Relaxed surfaces of BaBiO3 (C2/m)

Miller indices refer to the conventional cell with roughly a = 10.6 Å, b = 6.1 Å, c = 6.2 Å, beta = 125.4°. A slab's termination, or an adsorbate's site, needn't be the most stable one. Unless it was free, the lattice is the bulk crystal's, which may come from another functional.

A (510) slab (28 Ba, 28 Bi and 84 O atoms), relaxed in r2SCAN with the first 54 atoms held:
140
Lattice="12.4144 0 0 -3.0768 15.9769 0 0 0 27.6447" pbc="T T F"
O 2.698 10.672 11.646
O 8.905 10.672 11.646
Ba 0 10.645 11.743
Ba 6.207 10.645 11.743
O 1.505 2.52 12.051
O 7.712 2.52 12.051
Bi 3.13 4.139 12.151
Bi 9.338 4.139 12.151
O 4.756 5.758 12.252
O 10.963 5.758 12.252
Ba 3.184 13.61 12.56
Ba 9.391 13.61 12.56
O 0.486 13.582 12.657
O 6.693 13.582 12.657
O 1.505 5.571 12.913
O 7.712 5.571 12.913
Bi 0.027 7.098 12.987
Bi 6.234 7.098 12.987
O -1.451 8.625 13.061
O 4.756 8.625 13.061
O 5.775 0.614 13.316
O 11.982 0.614 13.316
Ba 3.077 0.587 13.414
Ba 9.284 0.587 13.414
O 1.505 8.439 13.722
O 7.712 8.439 13.722
Bi 3.13 10.058 13.822
Bi 9.338 10.058 13.822
O -1.451 11.677 13.922
O 4.756 11.677 13.922
Ba 0.053 3.552 14.231
Ba 6.261 3.552 14.231
O 3.563 3.524 14.328
O 9.77 3.524 14.328
O 1.505 11.49 14.583
O 7.712 11.49 14.583
Bi 0.027 13.017 14.658
Bi 6.234 13.017 14.658
O -1.451 14.545 14.732
O 4.756 14.545 14.732
O -0.432 6.534 14.987
O 5.775 6.534 14.987
Ba 3.077 6.506 15.085
Ba 9.284 6.506 15.085
O 1.505 14.358 15.393
O 7.712 14.358 15.393
Bi 0 0 15.493
Bi 6.207 0 15.493
O 1.626 1.619 15.593
O 7.833 1.619 15.593
Ba 0.053 9.471 15.902
Ba 6.261 9.471 15.902
O 3.563 9.443 15.999
O 9.77 9.443 15.999
Bi 9.445 5.234 8.079
O 10.693 3.595 8.202
O 7.642 6.913 8.413
O -0.332 15.079 8.714
O 5.962 15.054 8.706
Ba 3.345 14.818 8.834
Ba 9.495 14.844 8.791
O 4.737 6.825 8.916
Bi -0.108 8.295 8.91
O 10.844 6.477 8.979
Bi 6.213 8.22 9.041
O 6.503 1.489 9.332
O 7.554 9.818 9.283
O 0.415 1.457 9.401
Ba 9.378 1.736 9.368
O 1.528 9.637 9.367
Ba 3.063 1.692 9.493
Bi 3.044 11.071 9.611
Bi 9.234 11.117 9.634
O -1.537 9.518 9.783
O 4.724 9.561 9.763
Ba 0.023 4.543 10.014
O 8.675 4.616 9.985
Ba 6.032 4.828 9.984
O 1.72 12.995 10.001
O 7.962 13.01 10.038
O 2.752 4.451 10.103
O -1.475 12.777 10.427
O 4.749 12.81 10.439
Bi 0.081 14.163 10.512
Bi 6.299 14.174 10.531
O 0.445 7.476 10.81
Ba 3.134 7.623 10.844
O 1.527 15.745 10.835
O 7.802 15.744 10.821
Ba 9.344 7.606 10.893
O 6.699 7.665 11.021
O -1.514 15.568 11.341
O 4.693 15.568 11.301
Bi 0.021 1.162 11.387
Bi 6.218 1.203 11.356
O 4.71 2.692 11.441
O 10.951 2.662 11.474
O 4.627 1.447 16.204
O 10.801 1.476 16.17
Bi 3.12 2.936 16.289
Bi 9.317 2.977 16.258
O 1.567 4.548 16.344
O 7.775 4.547 16.304
O -0.439 12.451 16.624
O 4.734 4.371 16.809
O 10.874 4.371 16.824
Ba 3.127 12.493 16.8
Ba 9.332 12.509 16.752
O 5.816 12.639 16.835
Bi -0.038 5.942 17.113
Bi 6.18 5.953 17.133
O 1.511 7.306 17.205
O 7.736 7.339 17.218
O 3.508 15.665 17.542
O 4.541 7.121 17.644
O 10.713 7.105 17.606
Ba 6.238 15.572 17.63
Ba 0.229 15.287 17.66
O -2.414 15.5 17.659
O 1.537 10.554 17.882
O 7.798 10.597 17.862
Bi 3.216 9.045 18.034
Bi 9.441 8.999 18.011
Ba 6.275 2.446 18.152
O 8.923 2.682 18.244
Ba -0.041 2.403 18.277
O 2.835 2.65 18.313
O 4.733 10.479 18.277
O -1.293 10.298 18.361
Bi 0.048 11.896 18.604
Bi 6.369 11.82 18.735
O 1.524 13.291 18.729
O 7.831 13.638 18.666
Ba 2.916 5.297 18.811
O 6.592 5.036 18.93
O 0.299 5.062 18.939
Ba 9.18 5.271 18.854
O -1.382 13.202 19.231
O 11.059 0.544 19.443
Bi 9.23 14.881 19.566

A (110) slab (12 Ba, 12 Bi and 36 O atoms), relaxed in r2SCAN:
60
Lattice="6.2072 0 0 0.0535 10.6388 0 0 0 30.8554" pbc="T T F"
Bi 6.108 0.014 8.099
O 4.366 0.296 9.18
O 1.072 1.325 9.16
O 3.543 3.35 9.209
Ba 6.194 3.872 9.275
O 4.667 6.45 9.294
O 0.453 9.042 9.282
O 1.502 6.137 9.418
Ba 3.1 8.503 9.415
Bi 3.072 1.758 10.331
Bi 6.224 7.105 10.423
Ba 3.111 5.264 11.417
O 2.677 0.068 11.471
O 1.673 2.919 11.468
O 4.854 8.242 11.597
Ba 6.176 0.014 11.733
O 4.644 2.277 11.705
O 5.876 5.365 11.659
O 1.562 7.771 11.754
Bi 0.03 3.545 12.912
Bi 3.148 8.868 13.002
O 1.616 4.792 13.974
Ba 3.155 1.83 14.137
Ba 0.056 7.092 14.108
O 4.712 10.104 14.086
O 3.563 7.102 14.245
O 0.463 1.681 14.267
O 4.566 4.196 14.377
O 1.47 9.492 14.405
Bi 3.096 5.336 15.382
Bi 6.188 0.012 15.474
O 4.718 1.152 16.478
O 1.661 6.494 16.451
O 2.614 3.666 16.588
O 5.774 8.884 16.611
Ba 6.129 3.517 16.718
Ba 3.075 8.895 16.747
O 4.626 5.882 16.77
O 1.46 0.556 16.881
Bi 3.047 1.802 17.943
Bi 6.19 7.119 17.853
Ba 3.108 5.334 19.122
O 1.569 8.215 19.101
O 4.64 3.07 19.151
O 3.462 10.621 19.196
O 4.484 7.744 19.259
Ba 6.173 0.084 19.439
O 1.404 2.429 19.387
O 0.4 5.279 19.385
Bi 3.114 8.881 20.432
Bi 6.212 3.589 20.524
Ba 6.238 7.483 21.44
O 1.629 9.85 21.437
Ba 3.09 1.475 21.58
O 5.741 1.997 21.646
O 2.678 6.945 21.573
O 4.671 9.536 21.562
O 2.004 4.023 21.696
O 4.918 5.051 21.675
Bi 3.176 5.334 22.756

A (31-3) slab (12 Ba, 12 Bi and 36 O atoms), relaxed in r2SCAN with the first 24 atoms held:
60
Lattice="8.681 0 0 4.3214 9.7336 0 0 0 27.4904" pbc="T T F"
Ba 6.539 0.948 11.746
O 8.366 5.87 11.731
Ba 2.218 0.923 11.822
O 4.713 5.734 11.837
O 2.297 3.993 12.342
O 8.366 8.695 12.682
Bi 4.379 3.85 12.765
Bi 8.719 3.85 12.765
O 4.713 8.739 12.848
O 6.46 3.708 13.188
O 4.044 1.966 13.693
Ba 6.539 6.778 13.707
O 9.073 1.83 13.798
Ba 10.899 6.752 13.783
O 6.657 0.088 14.303
O 4.044 4.791 14.643
Bi 4.379 9.68 14.726
Bi 8.719 9.68 14.726
O 9.073 4.835 14.809
O 6.46 9.537 15.149
Ba 6.578 2.848 15.744
Ba 2.218 2.873 15.668
O 4.044 7.796 15.654
O 9.073 7.66 15.759
O 8.655 4.087 8.432
Ba 10.975 8.7 8.361
O 6.547 1.574 8.696
Bi 8.753 2.088 8.877
Bi 4.363 1.929 8.985
O 9.055 7.027 9.03
O 3.984 6.696 9.11
O 2.265 2.215 9.53
Ba 6.659 5.044 9.697
Ba 10.706 4.948 9.814
O 4.527 0.1 10.051
O 12.803 9.572 10.082
O 4.862 3.032 10.731
O 6.506 7.728 10.684
Bi 8.634 7.799 10.837
O 8.373 2.715 10.911
Bi 4.389 7.699 10.864
O 10.829 7.748 11.26
O 6.61 5.782 16.231
O 4.744 1.081 16.579
Bi 4.368 5.831 16.626
Bi 8.805 5.731 16.653
O 8.255 0.764 16.759
O 10.933 5.802 16.806
O 8.59 3.696 17.439
O 4.635 3.958 17.408
Ba 6.733 8.582 17.677
Ba 10.779 8.486 17.793
O 2.171 1.582 17.961
O 4.773 6.834 18.381
Bi 8.754 1.868 18.506
O 8.384 6.503 18.461
Bi 4.364 1.709 18.614
O 6.57 2.222 18.794
Ba 6.463 4.83 19.13
O 8.784 9.443 19.059
